Relaxed structures from a DFT study of P on N's site in GaAl7N8 (Cm)

They can include metastable forms and reference structures, such as a clean host or a free molecule. Learned potentials proposed many of the starting structures, and made any amorphous part.

A periodic cell (Al28Ga4N31P, charge +1, net moment 1 μB), relaxed in DD-RSH-CAM:
64
Lattice="-5.0094 -6.2314 -5.3961 5.0094 -6.2314 5.3961 -5.0098 -6.2314 5.3975" pbc="T T T"
Al -5.021 -7.815 -2.72
Al -2.596 -6.231 -2.127
N -4.381 -9.34 -1.84
Al -2.491 -9.338 -1.798
N -4.463 -6.231 -1.84
Al -2.491 -3.125 -1.798
Ga -5.022 -9.369 -0.019
N -1.907 -9.424 0.012
Al -0.004 -9.352 0.004
N -6.958 -9.323 -0.002
Al -4.985 -6.232 0.006
P -1.961 -6.232 -0.005
Al -0.003 -3.11 0.004
N -1.906 -3.038 0.012
Al -7.517 -10.883 0.844
Al -2.511 -10.954 0.896
N -4.398 -10.943 0.911
N 0.616 -10.874 0.908
N 0.659 -7.85 0.944
N -4.438 -7.789 0.945
N 0.661 -4.611 0.944
N 0.616 -1.588 0.908
Al -2.583 -8.061 1.067
Al -2.581 -4.402 1.067
N -6.91 -14.052 2.616
N -6.91 -10.874 2.616
Al -5.013 -14.02 2.682
N -1.902 -14.027 2.687
Al -5.013 -10.906 2.682
N -1.902 -10.899 2.687
Al -0.011 -10.879 2.676
Al -5.025 -7.789 2.736
Al 0.001 -7.797 2.714
Al 0.002 -4.665 2.715
N -1.902 -7.849 2.777
N -1.902 -4.613 2.777
N -4.336 -12.463 3.518
N -4.431 -15.561 3.603
Al -2.527 -15.534 3.634
Al -2.427 -12.463 3.562
N -4.431 -9.364 3.604
Al -2.527 -9.392 3.634
N 0.629 -9.354 3.556
N -4.384 -6.231 3.556
Al -2.493 -6.231 3.586
N 0.578 -6.231 3.591
Al 2.485 -6.231 3.601
Ga -4.596 -12.461 5.395
N -1.918 -12.463 5.406
N -1.947 -9.371 5.394
Ga -0.011 -9.325 5.377
N -1.914 -6.231 5.385
Al -0.01 -6.231 5.392
N 3.06 -6.231 5.384
Al -2.507 -7.811 6.24
Al -2.442 -14.042 6.343
Al -2.442 -10.883 6.343
N 0.574 -10.906 6.341
N 0.611 -7.751 6.307
Al 2.499 -7.74 6.292
N -1.901 -14.016 8.127
N -1.9 -10.91 8.127
Al -0.016 -10.905 8.132
Ga -0.002 -12.463 10.788

A periodic cell (Al28Ga4N31P, charge +3, net moment 3 μB), relaxed in DD-RSH-CAM:
64
Lattice="-5.0094 -6.2314 -5.3961 5.0094 -6.2314 5.3961 -5.0098 -6.2314 5.3975" pbc="T T T"
Al -5.034 -7.834 -2.723
Al -2.679 -6.231 -2.243
N -4.389 -9.343 -1.84
Al -2.508 -9.348 -1.806
N -4.472 -6.231 -1.824
Ga -5.028 -9.38 -0.032
N -1.905 -9.381 0.001
N -6.954 -9.333 0.001
P -1.853 -6.231 -0.016
N -1.905 -3.081 0.001
Al -7.518 -10.885 0.843
Al -2.515 -10.962 0.897
N -4.396 -10.936 0.909
N 0.618 -10.876 0.916
N 0.655 -7.852 0.942
N -4.441 -7.775 0.934
N 0.654 -4.61 0.942
N 0.618 -1.586 0.916
Al -2.656 -8.149 1.123
Al -2.656 -4.313 1.122
N -6.908 -14.038 2.66
Al -4.999 -14.024 2.683
N -1.905 -14.035 2.683
N -6.908 -10.887 2.66
Al -4.999 -10.901 2.683
N -1.905 -10.89 2.683
Al -0.025 -10.86 2.673
N -1.901 -7.823 2.749
Al 0.01 -7.79 2.713
Al 0.01 -4.671 2.713
N -1.901 -4.639 2.749
Al -5.034 -7.78 2.751
N -4.342 -12.462 3.511
Al -2.423 -12.463 3.547
N -4.426 -15.568 3.6
Al -2.529 -15.532 3.642
N -4.426 -9.357 3.6
Al -2.529 -9.393 3.642
N 0.62 -9.35 3.556
Al 2.502 -9.345 3.591
N -4.388 -6.231 3.563
Al -2.508 -6.231 3.601
N 0.576 -6.231 3.589
Al 2.48 -6.231 3.595
Al -4.999 -15.585 5.4
Ga -4.469 -12.462 5.39
N -1.944 -12.462 5.405
Al -0.008 -12.462 5.402
N -1.945 -9.36 5.397
Al -4.999 -9.34 5.4
Ga -0.019 -9.313 5.364
Ga -5.006 -6.231 5.396
N -1.913 -6.231 5.395
Al -0.007 -6.231 5.389
N 3.066 -6.231 5.378
Al -2.509 -7.808 6.239
Al -2.438 -14.054 6.348
Al -2.438 -10.871 6.348
N 0.569 -10.919 6.33
N 0.614 -7.758 6.306
Al 2.495 -7.732 6.293
N -1.901 -14.019 8.125
N -1.901 -10.906 8.125
Al -0.024 -10.913 8.147
